Relaxed point defects in BaBi2O6 (Pnma)

Each is one defect in a periodic cell, named by the atoms that it adds and removes. Nearby atoms may have rearranged, and its site needn't be the most stable one. Unless it was free, the lattice is the bulk crystal's, which may come from another functional.

Ba in place of one Bi atom (Ba9Bi15O48, charge -3), loosely relaxed in r2SCAN:
72
Lattice="0 8.0437 -6.1502 0 8.0437 6.1502 11.3847 0 0" pbc="T T T"
Bi 1.634 8.086 -5.869
O 7.966 8.459 -5.332
O 11.103 8.361 -4.822
O 5.47 8.289 -4.422
O 7.259 6.013 -3.943
O 2.282 8.439 -3.892
O 4.043 5.924 -3.66
Bi 7.351 8.028 -3.336
Ba 11.067 6.108 -3.206
Bi 4.048 3.969 -2.883
Bi 4.073 7.95 -2.894
Ba 0.234 10.089 -2.813
O 7.462 10.06 -2.791
Bi 4.035 11.995 -2.768
O 9.082 4.402 -2.271
O 9.037 12.518 -2.279
O 9.059 7.688 -2.247
O 4.276 9.983 -2.185
O 5.954 4.286 -1.801
O 5.994 7.735 -1.788
O 5.971 12.279 -1.752
O 0.251 4.29 -1.312
O 0.128 7.866 -1.309
O 0.153 12.573 -1.346
O 3.397 7.226 -1.18
O 9.775 2.016 -0.893
O 3.405 4.281 -0.887
O 9.747 10.137 -0.863
O 3.359 12.828 -0.932
O 1.845 10.488 -0.763
O 1.664 2.023 -0.392
Bi 9.749 4.027 -0.263
Ba 6.12 10.007 -0.266
Bi 9.745 12.134 -0.283
Ba 5.965 2.013 -0.234
Bi 9.788 8.096 -0.222
Ba 5.318 5.991 0.196
Bi 1.638 12.232 0.165
Ba 5.539 14.033 0.198
Bi 1.654 4.005 0.294
O 9.65 6.02 0.319
O 9.562 14.111 0.423
Ba 1.991 8.354 0.495
O 7.897 8.345 0.737
O 7.974 3.62 0.788
O 8.013 11.681 0.817
O 1.676 5.874 0.949
O 1.48 14.138 0.943
O 11.093 3.703 1.318
O 11.159 11.847 1.275
O 10.799 8.432 1.514
O 5.485 11.708 1.719
O 5.426 3.71 1.767
O 5.306 8.287 1.781
O 7.224 6.021 2.141
O 2.402 11.475 2.063
O 2.399 3.385 2.22
Bi 7.317 4.024 2.782
O 4.138 5.971 2.763
Ba 11.105 6.128 2.76
Bi 7.283 8.022 2.753
Bi 7.339 12.051 2.792
O 2.072 8.142 3.062
Ba 0.247 10.095 3.306
O 7.486 10.023 3.369
Bi 4.014 7.959 3.518
O 4.279 10.027 3.883
O 8.93 7.545 3.98
O 5.969 7.757 4.405
O 0.185 7.763 4.888
O 3.547 7.776 5.621
Bi 9.711 8.057 5.895

Ba in place of one Bi atom (Ba9Bi15O48, charge -2, atomic moments summing to 0.9 μB), loosely relaxed in r2SCAN:
72
Lattice="0 8.0437 -6.1502 0 8.0437 6.1502 11.3847 0 0" pbc="T T T"
Bi 1.633 8.093 -5.863
O 7.975 8.452 -5.328
O 11.099 8.354 -4.83
O 5.466 8.29 -4.42
O 7.295 6.013 -3.946
O 2.304 8.498 -3.912
O 4.035 5.915 -3.662
Bi 7.352 8.024 -3.334
Ba 11.031 6.109 -3.214
Bi 4.056 3.958 -2.893
Bi 4.069 7.945 -2.898
Ba 0.156 10.085 -2.861
O 7.449 10.056 -2.797
Bi 4.043 11.976 -2.766
O 9.086 4.397 -2.264
O 9.054 12.515 -2.28
O 9.066 7.7 -2.23
O 4.197 9.972 -2.128
O 5.947 4.284 -1.8
O 5.985 7.729 -1.791
O 5.974 12.268 -1.751
O 0.257 4.31 -1.313
O 0.151 7.866 -1.304
O 0.186 12.556 -1.345
O 3.374 7.222 -1.187
O 9.783 2.024 -0.879
O 3.387 4.309 -0.911
O 9.712 10.132 -0.872
O 3.379 12.711 -0.877
O 1.64 10.466 -0.762
O 1.681 2.027 -0.397
Bi 9.746 4.039 -0.262
Ba 6.145 10.004 -0.267
Bi 9.746 12.125 -0.283
Ba 5.989 2.008 -0.236
Bi 9.792 8.099 -0.212
Ba 5.306 5.984 0.203
Bi 1.633 12.255 0.204
Ba 5.545 14.026 0.199
Bi 1.657 4.009 0.27
O 9.675 6.031 0.329
O 9.581 14.108 0.392
Ba 2.018 8.409 0.48
O 7.98 3.627 0.795
O 7.915 8.354 0.76
O 8.025 11.678 0.83
O 1.757 5.909 0.951
O 1.487 14.154 0.975
O 11.117 3.742 1.306
O 11.16 11.861 1.285
O 10.859 8.431 1.489
O 5.493 11.701 1.718
O 5.418 3.691 1.77
O 5.3 8.281 1.782
O 2.431 11.414 2.018
O 7.22 6.019 2.144
O 2.34 3.479 2.251
Bi 7.32 4.025 2.785
O 4.141 5.957 2.802
Ba 11.127 6.139 2.766
Bi 7.288 8.019 2.76
Bi 7.341 12.049 2.799
O 2.072 8.11 2.995
Ba 0.23 10.097 3.307
O 7.47 10.022 3.379
Bi 4.023 7.953 3.512
O 4.242 10.02 3.903
O 8.97 7.575 3.95
O 5.977 7.756 4.409
O 0.205 7.771 4.886
O 3.519 7.731 5.589
Bi 9.714 8.058 5.885

Bi in place of one O atom (Ba8Bi17O47, charge +1), loosely relaxed in r2SCAN:
72
Lattice="0 8.0437 -6.1502 0 8.0437 6.1502 11.3847 0 0" pbc="T T T"
Bi 1.789 8.156 -5.879
O 8.175 8.408 -5.209
O 11.145 8.223 -4.856
O 5.392 8.234 -4.44
O 7.394 5.936 -4.044
Ba 9.821 10.02 -3.678
O 4.21 5.784 -3.47
Bi 7.175 7.906 -3.365
Ba 10.943 6.054 -3.344
Bi 3.875 7.79 -2.854
Bi 4.009 12.172 -2.857
O 7.304 10.024 -2.812
Bi 4.121 3.876 -2.742
O 9.057 4.401 -2.308
O 8.998 7.704 -2.253
O 3.62 10.154 -2.345
O 9.072 12.364 -2.281
Bi 1.367 10.211 -2.191
O 6.051 4.198 -1.761
O 5.793 7.731 -1.818
O 5.888 12.318 -1.769
O 0.233 4.382 -1.388
O 0.465 7.911 -1.365
O 0.509 12.121 -1.355
O 10.165 10.03 -1.005
O 3.379 4.589 -0.876
O 3.409 12.427 -0.793
O 9.902 2.012 -0.694
O 3.537 7.787 -0.573
O 1.791 2.167 -0.526
Bi 9.764 4.088 -0.36
Bi 9.825 8.062 -0.307
Ba 5.727 9.983 -0.323
Bi 9.771 11.968 -0.298
Ba 6.213 1.934 -0.196
O 1.853 10.1 -0.123
Bi 1.639 4.065 0.179
Ba 5.472 6.003 0.161
Ba 5.399 14.005 0.208
O 9.839 13.98 0.174
O 9.693 6.076 0.28
Bi 1.746 7.968 0.391
Bi 1.743 12.195 0.479
O 8.072 8.506 0.75
O 8.007 11.56 0.722
O 8.145 3.57 0.937
O 1.51 5.997 0.911
O 1.676 14.122 1.075
O 11.142 3.827 1.238
O 11.186 8.294 1.291
O 11.144 11.791 1.289
O 5.407 3.707 1.742
O 5.515 8.33 1.749
O 5.476 11.595 1.762
O 7.345 6.032 2.117
O 2.2 3.717 2.27
O 2.333 8.428 2.348
O 2.364 11.486 2.359
O 4.073 6.046 2.555
Bi 7.413 8.042 2.746
Bi 7.336 11.963 2.733
Bi 7.235 4.078 2.811
Ba 11.168 5.984 2.908
Bi 4.148 8.016 3.34
Ba 0.244 10.041 3.312
O 7.657 10.008 3.416
O 9.184 7.631 3.823
O 4.306 9.972 4.086
O 6.087 7.702 4.352
O 0.376 7.78 4.865
O 3.383 7.408 5.129
Bi 9.842 7.968 5.804

Bi in place of one O atom (Ba8Bi17O47, charge +3), loosely relaxed in r2SCAN:
72
Lattice="0 8.0437 -6.1502 0 8.0437 6.1502 11.3847 0 0" pbc="T T T"
Bi 1.743 8.093 -5.855
O 8.147 8.378 -5.314
O 11.32 8.392 -4.934
Bi 9.684 9.831 -4.747
O 5.456 8.326 -4.386
O 7.299 6.056 -4.215
O 2.497 8.4 -3.975
Ba 11.172 6.109 -3.459
Bi 7.292 7.982 -3.351
O 4.12 6.025 -3.296
O 7.653 10.068 -2.967
Bi 4.099 12.084 -2.9
Bi 4.097 3.983 -2.778
Bi 4.117 8.036 -2.745
Ba 0.935 10.041 -2.66
O 9.128 4.52 -2.475
O 9.092 7.624 -2.348
O 4.067 10.064 -2.219
O 8.925 12.686 -2.07
O 6.057 4.31 -1.829
O 5.939 12.414 -1.782
O 6.01 7.815 -1.72
O 0.314 4.39 -1.424
O 0.306 7.735 -1.318
O 0.389 12.286 -1.319
O 9.994 10.049 -1.129
O 3.363 12.359 -0.929
O 3.453 4.376 -0.807
O 3.353 7.596 -0.817
O 9.748 2.202 -0.692
Bi 8.168 14.659 -0.586
O 1.65 1.988 -0.515
Bi 9.784 4.276 -0.497
Bi 9.786 8.103 -0.38
Ba 6.166 2.045 -0.288
Ba 5.986 10.135 -0.277
Bi 9.914 11.926 -0.289
O 1.876 9.998 -0.187
O 10.036 14.005 0.083
Bi 1.664 4.029 0.18
Ba 5.393 6.033 0.175
O 9.566 6.128 0.325
Bi 1.639 7.983 0.341
Bi 1.728 12.019 0.321
Ba 4.899 14.083 0.271
O 8.068 8.59 0.7
O 8.054 11.765 0.675
O 1.809 14.068 0.841
O 8.262 3.616 0.932
O 1.488 5.983 0.918
O 11.14 3.745 1.228
O 11.088 8.312 1.286
O 11.217 11.718 1.338
O 5.528 3.732 1.717
O 5.468 8.37 1.67
O 5.413 11.806 1.713
O 2.489 3.52 2.04
O 7.292 6.08 2.108
O 2.236 8.395 2.335
O 2.321 11.672 2.332
O 4.036 6.044 2.64
Bi 7.38 8.118 2.657
Bi 7.341 12.097 2.661
Bi 7.328 4.108 2.802
Ba 11.031 6.016 2.875
Bi 4.091 8.073 3.249
Ba 0.074 10.007 3.326
O 7.582 10.11 3.289
O 9.038 7.705 3.891
O 4.272 10.029 3.975
O 5.995 7.776 4.322
O 3.131 7.491 5.043

Bi in place of one O atom (Ba8Bi17O47, charge +5), loosely relaxed in r2SCAN:
72
Lattice="0 8.0437 -6.1502 0 8.0437 6.1502 11.3847 0 0" pbc="T T T"
Bi 1.552 7.995 -6.054
O 8.032 8.46 -5.263
O 11.154 8.093 -4.897
O 5.188 8.263 -4.247
O 7.266 5.954 -4.058
Ba 9.809 9.992 -3.733
Bi 7.174 7.918 -3.38
O 3.949 5.971 -3.252
Ba 11.196 6.001 -3.18
O 7.304 10.028 -2.823
Bi 4.083 12.257 -2.83
Bi 4.064 3.929 -2.737
Bi 3.986 7.89 -2.513
O 3.622 10.044 -2.5
Bi 1.443 10.203 -2.454
O 9.159 4.311 -2.381
O 9.051 7.663 -2.338
O 9.124 12.355 -2.306
O 1.765 7.928 -2.089
O 5.992 4.214 -1.771
O 5.985 7.754 -1.704
O 5.922 12.393 -1.733
O 0.379 3.971 -1.377
O 0.408 12.229 -1.353
O 10.089 9.969 -1.036
O 3.436 12.339 -0.809
O 3.479 4.325 -0.704
O 10.044 1.913 -0.6
Bi 9.776 3.996 -0.401
O 3.863 7.904 -0.389
Bi 9.516 8.074 -0.318
O 1.791 10.086 -0.303
Bi 9.79 11.976 -0.326
Ba 5.824 10.082 -0.248
Ba 5.913 1.985 -0.137
O 9.995 6.062 -0.051
Ba 5.621 5.99 0.225
Bi 1.873 7.984 0.214
Bi 1.688 3.934 0.275
O 9.775 13.978 0.273
Ba 5.217 14.09 0.283
Bi 1.691 12.177 0.355
O 1.507 6.003 0.603
O 2.076 1.829 0.823
O 7.872 8.434 0.806
O 8.094 11.463 0.803
O 8.125 3.606 0.894
O 11.226 8.253 0.89
O 1.817 14.194 1.028
O 11.17 3.83 1.246
O 11.171 11.862 1.274
O 5.425 3.756 1.792
O 5.461 8.438 1.812
O 5.406 11.729 1.789
O 7.434 6.064 2.167
O 2.207 8.394 2.241
O 2.323 11.612 2.265
O 2.194 3.99 2.438
O 4.095 6.132 2.587
Ba 11.191 6.025 2.738
Bi 7.283 4.095 2.835
Bi 7.339 11.989 2.753
Bi 7.273 8.052 2.876
Ba 0.008 9.959 3.075
Bi 4.014 8.098 3.296
O 7.547 10.028 3.5
O 9.125 7.66 3.785
O 3.863 10.014 4.129
O 5.882 7.765 4.428
O 0.217 7.799 4.713
O 3.227 7.469 5.149
Bi 9.684 7.896 5.789

Bi in place of one O atom (Ba8Bi17O47, charge +7), loosely relaxed in r2SCAN:
72
Lattice="0 8.0437 -6.1502 0 8.0437 6.1502 11.3847 0 0" pbc="T T T"
Bi 1.536 8.017 -6.096
O 8.112 8.48 -5.227
O 11.146 8.033 -4.949
O 5.243 8.232 -4.346
O 7.27 5.969 -4.07
Ba 10.038 9.947 -3.617
Bi 7.212 7.94 -3.385
O 3.672 5.995 -3.24
Ba 11.183 6.018 -3.16
O 7.408 10.028 -2.808
Bi 4.053 3.966 -2.681
Bi 3.982 7.944 -2.67
O 1.72 8.432 -2.582
O 3.943 10.111 -2.481
O 9.155 4.293 -2.388
O 9.053 7.63 -2.302
O 9.165 12.328 -2.289
Bi 1.899 10.478 -2.132
O 5.919 7.784 -1.764
O 5.952 12.441 -1.76
O 5.977 4.28 -1.747
O 0.364 3.962 -1.416
O 0.468 11.967 -1.401
O 3.2 12.124 -1.016
O 10.029 9.931 -0.925
O 3.477 4.37 -0.653
O 10.073 1.898 -0.598
O 3.678 7.838 -0.553
Bi 9.782 3.964 -0.403
Bi 9.476 8.016 -0.276
Bi 9.679 11.914 -0.291
Ba 5.797 10.091 -0.245
Ba 5.996 1.992 -0.146
O 1.866 10.026 -0.096
O 9.94 6.02 0.018
O 9.954 13.927 0.141
Bi 1.669 3.866 0.218
Ba 5.63 6.073 0.196
Ba 5.179 14.039 0.292
Bi 1.86 7.923 0.428
Bi 1.65 12.212 0.48
O 1.4 5.941 0.596
O 2.114 1.825 0.756
O 7.808 8.411 0.802
O 7.978 11.495 0.808
O 8.215 3.522 0.936
O 11.203 8.207 0.931
O 1.813 14.206 1.005
O 11.203 3.812 1.23
O 11.124 11.866 1.265
O 5.512 3.808 1.722
O 5.405 8.462 1.828
O 5.355 11.755 1.827
O 7.429 6.053 2.172
O 2.31 11.58 2.329
O 2.162 8.396 2.391
O 2.242 3.89 2.464
O 3.971 6.211 2.486
Bi 7.362 4.07 2.808
Ba 11.132 5.972 2.785
Bi 7.308 12.012 2.783
Bi 7.252 8.049 2.872
Ba 11.227 9.947 3.07
Bi 4.209 4.338 3.217
Bi 4.019 8.153 3.365
O 7.518 10.033 3.495
O 9.109 7.68 3.768
O 3.865 10.054 4.202
O 5.871 7.73 4.434
O 0.213 7.808 4.671
O 3.218 7.404 5.152
Bi 9.68 7.886 5.771

Bi in place of one O atom (Ba8Bi17O47, charge +2, atomic moments summing to 0.9 μB), loosely relaxed in r2SCAN:
72
Lattice="0 8.0437 -6.1502 0 8.0437 6.1502 11.3847 0 0" pbc="T T T"
Bi 1.689 8.069 -6.013
O 8.178 8.416 -5.201
O 11.203 8.231 -4.896
O 5.401 8.242 -4.445
O 7.413 5.942 -4.028
Ba 9.83 10.004 -3.666
O 4.196 5.808 -3.456
Ba 10.962 6.065 -3.303
Bi 7.166 7.909 -3.349
Bi 3.867 7.823 -2.881
Bi 4.138 3.894 -2.75
O 7.313 10.026 -2.813
Bi 4.016 12.173 -2.844
O 9.095 4.37 -2.321
O 8.999 7.711 -2.253
O 3.622 10.167 -2.301
O 9.075 12.352 -2.28
Bi 1.361 10.209 -2.155
O 6.059 4.206 -1.761
O 5.765 7.745 -1.821
O 5.893 12.327 -1.769
O 0.272 4.317 -1.378
O 0.459 7.927 -1.366
O 0.525 12.152 -1.343
O 10.189 10.043 -0.989
O 3.389 4.511 -0.85
O 3.419 12.461 -0.77
O 9.94 1.988 -0.715
O 3.5 7.777 -0.618
O 1.865 2.075 -0.41
Bi 9.771 4.067 -0.365
Bi 9.816 8.069 -0.307
Ba 5.749 9.993 -0.325
Bi 9.785 11.985 -0.298
Ba 6.177 1.946 -0.193
O 1.844 10.108 -0.09
Bi 1.651 4.042 0.214
Ba 5.439 6.009 0.155
O 9.746 6.065 0.244
Ba 5.436 14.01 0.219
O 9.88 14 0.194
Bi 1.734 7.957 0.39
Bi 1.758 12.218 0.475
O 8.058 8.501 0.738
O 8.029 11.573 0.729
O 8.163 3.549 0.939
O 1.531 5.987 0.921
O 1.706 14.184 1.106
O 11.149 3.793 1.234
O 11.176 8.285 1.293
O 11.172 11.842 1.291
O 5.404 3.718 1.748
O 5.495 8.331 1.731
O 5.488 11.61 1.761
O 7.349 6.031 2.093
O 2.216 3.702 2.279
O 2.326 8.438 2.349
O 2.349 11.557 2.366
O 4.056 6.058 2.592
Bi 7.384 8.042 2.73
Bi 7.352 11.964 2.739
Bi 7.238 4.08 2.804
Ba 11.102 5.964 2.856
Bi 4.138 8.034 3.329
Ba 0.246 10.054 3.275
O 7.647 9.999 3.417
O 9.115 7.582 3.83
O 4.268 9.982 4.073
O 6.046 7.711 4.342
O 0.301 7.752 4.77
O 3.377 7.421 5.168
Bi 9.783 7.965 5.781

Bi in place of one O atom (Ba8Bi17O47, charge +4, atomic moments summing to 0.9 μB), loosely relaxed in r2SCAN:
72
Lattice="0 8.0437 -6.1502 0 8.0437 6.1502 11.3847 0 0" pbc="T T T"
Bi 1.713 8.102 -5.839
O 8.19 8.346 -5.334
O 11.266 8.472 -4.809
O 5.508 8.344 -4.365
O 7.298 6.043 -4.233
O 2.519 8.428 -3.994
Ba 11.187 6.111 -3.446
O 4.121 6.039 -3.289
Bi 7.335 7.939 -3.348
O 7.91 10.054 -3.201
Bi 4.11 12.079 -2.898
Bi 4.092 3.991 -2.768
Bi 4.131 8.043 -2.746
Ba 0.936 10.032 -2.632
O 9.118 4.552 -2.504
O 9.112 7.598 -2.324
O 4.044 10.065 -2.216
O 8.922 12.697 -2.059
O 6.056 4.317 -1.83
O 5.969 12.359 -1.787
O 6.041 7.864 -1.719
O 0.312 4.389 -1.399
O 0.307 7.73 -1.303
O 0.382 12.282 -1.306
O 9.979 10.052 -1.12
O 3.372 12.362 -0.922
O 9.719 2.222 -0.778
O 3.453 4.358 -0.79
O 3.368 7.602 -0.81
Bi 8.167 14.634 -0.612
O 1.588 1.984 -0.504
Bi 9.762 4.314 -0.539
Bi 9.791 8.113 -0.356
Ba 6.125 2.037 -0.297
Bi 9.908 11.925 -0.268
O 1.891 9.992 -0.155
Ba 5.912 10.133 -0.226
O 10.031 14.007 0.084
Bi 1.664 4.014 0.198
Ba 5.402 6.034 0.169
O 9.566 6.134 0.343
Bi 1.644 7.967 0.345
Bi 1.728 12.018 0.319
Ba 4.899 14.095 0.275
O 8.057 8.597 0.702
O 8.038 11.753 0.672
O 1.782 14.088 0.849
O 8.259 3.626 0.877
O 1.458 5.956 0.93
Bi 9.63 1.817 1.285
O 11.06 3.666 1.25
O 11.095 8.305 1.298
O 11.219 11.726 1.345
O 5.556 3.708 1.727
O 5.46 8.354 1.686
O 5.393 11.82 1.718
O 2.487 3.507 2.047
O 7.302 6.084 2.097
O 2.236 8.363 2.339
O 2.309 11.723 2.339
O 4.051 6.031 2.645
Bi 7.379 8.124 2.657
Bi 7.327 12.087 2.654
Bi 7.352 4.128 2.786
Ba 11.037 6.015 2.895
Bi 4.087 8.062 3.266
Ba 0.115 10.004 3.3
O 7.552 10.111 3.3
O 9.036 7.702 3.889
O 4.238 10.031 3.97
O 6.001 7.763 4.326
O 3.132 7.517 5.07

Bi in place of one Ba atom (Ba7Bi17O48, charge +1), loosely relaxed in r2SCAN:
72
Lattice="0 8.0437 -6.1502 0 8.0437 6.1502 11.3847 0 0" pbc="T T T"
Bi 1.615 8.069 -5.828
O 7.982 8.431 -5.337
O 11.117 8.377 -4.775
O 5.409 8.32 -4.395
O 7.304 6.026 -4.007
O 2.227 8.493 -3.786
O 3.924 6.034 -3.426
Bi 7.313 8.038 -3.358
Ba 11.042 6.02 -3.298
Bi 4.046 4.015 -2.805
Bi 4.04 8.048 -2.805
Bi 4.042 12.052 -2.803
O 7.424 10.05 -2.716
Bi 0.511 10.058 -2.484
O 9.073 4.396 -2.239
O 9 7.542 -2.215
O 4.144 10.05 -2.179
O 9.005 12.55 -2.22
O 5.935 4.306 -1.77
O 5.933 7.755 -1.778
O 5.934 12.348 -1.777
O 0.296 7.911 -1.437
O 0.297 12.194 -1.435
O 0.257 4.263 -1.282
O 10.014 10.051 -1.069
O 9.811 2.006 -0.9
O 3.333 4.428 -0.823
O 3.407 7.646 -0.806
O 3.41 12.448 -0.801
O 1.672 10.051 -0.526
O 1.791 2.006 -0.325
Bi 9.733 8.048 -0.318
Bi 9.732 12.055 -0.315
Ba 5.992 2.007 -0.247
Bi 9.751 3.992 -0.246
Ba 5.971 10.052 -0.209
Ba 5.377 6.013 0.22
Bi 1.657 7.997 0.242
Bi 1.658 12.102 0.246
Ba 5.381 14.083 0.215
Bi 1.613 3.985 0.326
O 9.811 6.04 0.295
O 9.792 14.061 0.303
O 7.977 3.634 0.811
O 8.049 8.506 0.815
O 8.045 11.603 0.814
O 1.534 6.012 0.89
O 1.522 14.086 0.889
O 11.153 8.345 1.228
O 11.153 11.755 1.23
O 11.116 3.68 1.379
O 5.407 3.733 1.755
O 5.444 8.292 1.759
O 5.44 11.802 1.759
O 7.313 6.031 2.14
O 2.339 8.5 2.174
O 2.337 11.603 2.18
O 2.219 3.564 2.375
O 3.924 6.021 2.726
Bi 7.31 4.019 2.792
Bi 7.335 8.031 2.804
Bi 7.332 12.068 2.803
Ba 11.045 6.039 2.851
Bi 4.043 8.039 3.344
Ba 0.315 10.048 3.299
O 7.367 10.05 3.401
O 9.075 7.657 3.912
O 4.097 10.049 3.959
O 5.935 7.754 4.378
O 0.257 7.79 4.868
O 3.333 7.621 5.327
Bi 9.751 8.063 5.904
